Relaxed structures: amorphous Si73Al27 oxynitride with 63% N

A learned potential made each cell by melting and quenching, and DFT then relaxed it at 0 K.

A cell of the glass, with its volume free (Al11N37O23Si31), relaxed in r2SCAN+rVV10:
102
Lattice="10.5047 0 0 0 10.5047 0 0 0 10.5047" pbc="T T T"
O 6.148 8.52 0.038
N 2.547 5.383 0.125
Si 4.222 4.958 0.187
Si 9.843 4.233 0.273
Al 4.69 9.697 0.293
Si 10.001 1.215 0.433
Si 4.969 2.335 0.623
O 8.227 4.098 0.643
N 1.314 8.297 0.551
Si 2.355 1.92 0.796
Si 5.366 7.233 0.787
N 3.791 8.033 0.817
N 3.922 0.965 0.887
N 1.12 0.782 0.99
N 8.703 1.427 1.513
Si 7.833 2.876 1.617
Si 1.848 4.966 1.637
O 4.686 5.182 1.737
N 6.16 2.507 1.774
N 0.124 4.557 1.836
N 2.565 3.273 1.87
Si 2.381 8.014 1.896
O 5.389 9.799 2.238
N 6.023 7.173 2.41
O 2.063 6.451 2.491
O 9.053 6.554 2.689
Al 3.876 0.059 2.754
O 10.275 9.696 2.919
Al 8.797 0.336 2.992
O 7.887 9.204 2.956
N 2.509 9.321 3.041
O 8.309 3.71 3.097
Si 9.536 5.08 3.14
Si 6.289 8.691 3.1
Al 5.567 5.559 3.229
Al 9.351 8.141 3.313
Si 5.584 2.348 3.479
Si 2.718 2.608 3.489
N 4.105 1.61 3.641
N 1.522 1.417 3.696
Si 1.206 10.212 3.724
N 6.824 1.277 4.137
N 5.696 3.91 4.07
N 9.347 1.553 4.27
O 2.728 3.904 4.427
Si 8.031 2.499 4.486
N 5.94 8.945 4.817
N 9.759 5.248 4.869
Si 0.373 1.619 4.959
O 6.117 6.227 5.001
N 9.954 8.007 5.04
Si 6.772 10.426 5.347
N 0.607 10.423 5.366
O 8.311 9.993 5.633
N 0.485 3.109 5.712
Al 6.267 4.529 5.672
N 7.873 3.516 5.801
Si 10.367 6.58 5.782
Al 1.944 4.233 5.926
O 1.493 6.164 5.936
O 3.906 7.122 5.882
Si 5.501 7.537 5.86
Si 9.85 9.452 5.961
Si 9.549 3.951 6.066
O 3.596 9.854 6.715
N 6.199 0.639 6.786
Si 2.865 6.424 6.969
N 2.994 4.77 7.343
O 9.868 6.527 7.319
Si 4.634 0.453 7.435
N 5.791 4.526 7.466
N 6.044 7.496 7.49
O 9.993 9.242 7.543
O 9.02 1.339 7.606
N 3.733 1.841 7.714
O 0.928 1.791 7.814
N 9.463 3.925 7.75
Si 7.473 0.975 8.008
Al 4.244 3.613 8.083
Al 7.558 3.878 8.094
Si 3.157 9.197 8.183
Si 10.046 2.459 8.305
N 2.691 7.566 8.256
Si 6.119 6.005 8.409
Si 2.29 1.419 8.55
N 7.601 9.99 8.745
O 7.015 2.316 8.798
N 7.686 5.587 8.786
Si 9.181 6.306 8.793
Al 6.258 8.82 8.758
Si 9.132 9.338 8.929
N 4.703 9.845 8.876
N 2.122 10.249 9.065
O 9.005 7.801 9.424
O 2.28 2.465 9.795
O 10.164 5.519 9.856
N 5.195 6.157 9.913
N 10.079 2.677 10.024
N 4.679 3.479 9.987
Al 2.428 7.127 10.037
N 9.972 10.258 10.052
Si 1.091 9.863 10.435
